Relaxed point defects in Mg5Si5In12Tl2P20As4 (I-4)

Each is one defect in a periodic cell, named by the atoms that it adds and removes. Nearby atoms may have rearranged, and its site needn't be the most stable one. Unless it was free, the lattice is the bulk crystal's, which may come from another functional.

One Mg vacancy (As16In48Mg19P80Si20Tl8, net moment 1.2 μB), relaxed in r2SCAN:
191
Lattice="-11.7717 0 0 -23.5435 -11.7717 0 -2.9429 -2.9429 33.4883" pbc="T T T"
Mg -29.416 -11.769 0.003
Mg -17.671 -5.889 0.003
Si -14.709 -2.962 -0.002
Si -8.835 -2.924 -0.002
Si -26.447 -8.83 0.089
Si -20.64 -8.828 0.089
Mg -23.551 -11.679 0.152
Mg -23.535 -5.979 0.154
P -27.667 -10.339 1.232
P -19.42 -7.319 1.232
P -15.913 -4.433 1.192
P -10 -4.416 1.207
P -13.544 -1.47 1.207
P -7.631 -1.453 1.192
P -21.827 -10.247 1.376
P -25.26 -7.411 1.376
Mg -17.658 -8.829 2.326
Mg -11.772 -2.943 2.318
Mg -5.886 -2.943 2.32
Si -32.357 -11.765 2.442
Si -14.73 -5.893 2.442
Si -26.481 -11.8 2.482
Si -20.607 -5.858 2.483
P -24.905 -10.546 3.495
P -22.183 -7.112 3.493
P -30.83 -10.559 3.61
P -16.258 -7.098 3.61
P -19.069 -4.631 3.624
P -13.216 -4.643 3.598
P -4.474 -1.255 3.624
P -10.328 -1.243 3.598
Mg -20.69 -8.853 4.603
Mg -26.397 -8.803 4.603
Si -23.534 -11.764 4.821
Si -11.781 -5.894 4.82
Mg -14.721 -2.951 4.767
Mg -8.822 -2.935 4.767
Si -29.41 -11.769 4.881
Si -17.678 -5.888 4.881
P -22.21 -10.363 6.032
P -28.044 -10.335 6.003
P -24.877 -7.295 6.032
P -19.043 -7.323 6.003
P -10.444 -4.492 6.033
P -13.099 -1.394 6.033
P -16.336 -4.49 6.073
P -7.208 -1.396 6.073
In -32.378 -11.757 7.466
In -26.477 -11.757 7.458
In -17.658 -8.829 7.524
In -20.61 -5.901 7.458
In -14.709 -5.901 7.466
In -23.544 -8.829 7.556
In -11.772 -2.943 7.561
In -5.886 -2.943 7.594
P -30.935 -10.281 9.004
P -25.056 -10.285 9.017
P -22.031 -7.373 9.017
P -16.152 -7.377 9.004
P -19.186 -4.414 9.015
P -13.29 -4.403 9.011
P -10.253 -1.483 9.012
P -4.357 -1.472 9.015
In -29.428 -11.768 10.441
In -23.542 -11.772 10.443
In -17.659 -5.89 10.441
In -11.774 -5.886 10.443
In -26.495 -8.831 10.523
In -20.592 -8.827 10.523
In -14.711 -2.94 10.529
In -8.833 -2.946 10.529
P -27.978 -10.312 11.991
P -22.085 -10.311 11.983
P -25.002 -7.347 11.983
P -19.109 -7.346 11.99
P -16.206 -4.425 11.982
P -10.323 -4.427 11.99
P -13.221 -1.459 11.99
P -7.338 -1.461 11.982
In -32.371 -11.773 13.46
In -26.486 -11.772 13.464
In -23.543 -8.829 13.467
In -17.658 -8.829 13.477
In -20.601 -5.886 13.464
In -14.716 -5.885 13.46
In -11.772 -2.943 13.478
In -5.886 -2.943 13.471
As -30.916 -10.291 15.066
As -25.028 -10.287 15.063
As -22.058 -7.371 15.063
As -16.17 -7.368 15.065
As -19.144 -4.402 15.065
As -13.261 -4.404 15.066
As -10.283 -1.482 15.066
As -4.399 -1.485 15.065
Tl -29.429 -11.772 16.707
Tl -23.543 -11.771 16.706
Tl -17.658 -5.885 16.707
Tl -11.772 -5.886 16.706
Tl -26.484 -8.828 16.763
Tl -20.602 -8.83 16.763
Tl -14.716 -2.944 16.765
Tl -8.827 -2.942 16.765
As -30.889 -13.226 18.409
As -25.004 -13.227 18.406
As -27.968 -10.315 18.406
As -22.083 -10.316 18.409
As -19.118 -7.342 18.406
As -13.231 -7.341 18.408
As -16.198 -4.431 18.409
As -10.312 -4.43 18.407
In -32.372 -11.771 20.011
In -26.486 -11.771 20.008
In -23.543 -8.828 19.997
In -17.657 -8.829 19.995
In -20.601 -5.886 20.007
In -14.714 -5.886 20.01
In -11.772 -2.943 19.996
In -5.886 -2.943 19.997
P -33.833 -13.263 21.487
P -27.946 -13.262 21.486
P -25.026 -10.28 21.486
P -19.139 -10.28 21.487
P -22.06 -7.376 21.486
P -16.175 -7.378 21.487
P -13.255 -4.393 21.487
P -7.369 -4.395 21.486
In -29.427 -11.771 22.942
In -23.545 -11.771 22.942
In -17.658 -5.886 22.942
In -11.771 -5.885 22.942
In -26.486 -8.83 23.03
In -20.6 -8.827 23.028
In -14.715 -2.941 23.03
In -8.829 -2.944 23.028
P -30.889 -13.197 24.458
P -25.006 -13.192 24.463
P -27.966 -10.351 24.463
P -22.083 -10.346 24.458
P -19.117 -7.31 24.462
P -13.231 -7.31 24.46
P -16.198 -4.461 24.46
P -10.312 -4.461 24.462
In -23.543 -8.829 25.904
In -17.657 -8.832 25.903
In -11.773 -2.94 25.903
In -5.887 -2.943 25.904
In -32.372 -11.772 26.006
In -26.487 -11.772 26.022
In -20.601 -5.886 26.012
In -14.715 -5.886 26.008
P -33.785 -13.373 27.434
P -27.899 -13.386 27.443
P -25.074 -10.157 27.443
P -19.188 -10.17 27.434
P -22.005 -7.5 27.437
P -16.125 -7.495 27.432
P -13.305 -4.277 27.432
P -7.424 -4.271 27.437
Si -26.488 -8.822 28.629
Si -20.595 -8.836 28.626
Si -14.714 -2.949 28.63
Si -8.835 -2.935 28.626
Mg -17.658 -5.885 28.747
Mg -11.771 -5.887 28.747
Mg -29.433 -11.776 28.766
Mg -23.54 -11.767 28.766
P -31.156 -13.296 29.912
P -25.26 -13.292 29.891
P -27.713 -10.251 29.891
P -21.817 -10.247 29.912
P -19.365 -7.415 29.89
P -13.485 -7.398 29.895
P -15.945 -4.374 29.895
P -10.064 -4.357 29.891
Si -20.601 -5.886 31.037
Si -32.372 -11.772 31.091
Si -26.487 -11.772 31.066
Si -14.715 -5.886 31.079
Mg -23.558 -8.833 31.188
Mg -17.65 -8.837 31.201
Mg -11.779 -2.934 31.201
Mg -5.872 -2.938 31.188
P -27.945 -12.955 32.306
P -33.85 -12.946 32.341
P -25.028 -10.589 32.306
P -19.123 -10.597 32.34
P -22.067 -7.061 32.276
P -16.138 -7.11 32.335
P -13.291 -4.662 32.335
P -7.363 -4.711 32.276
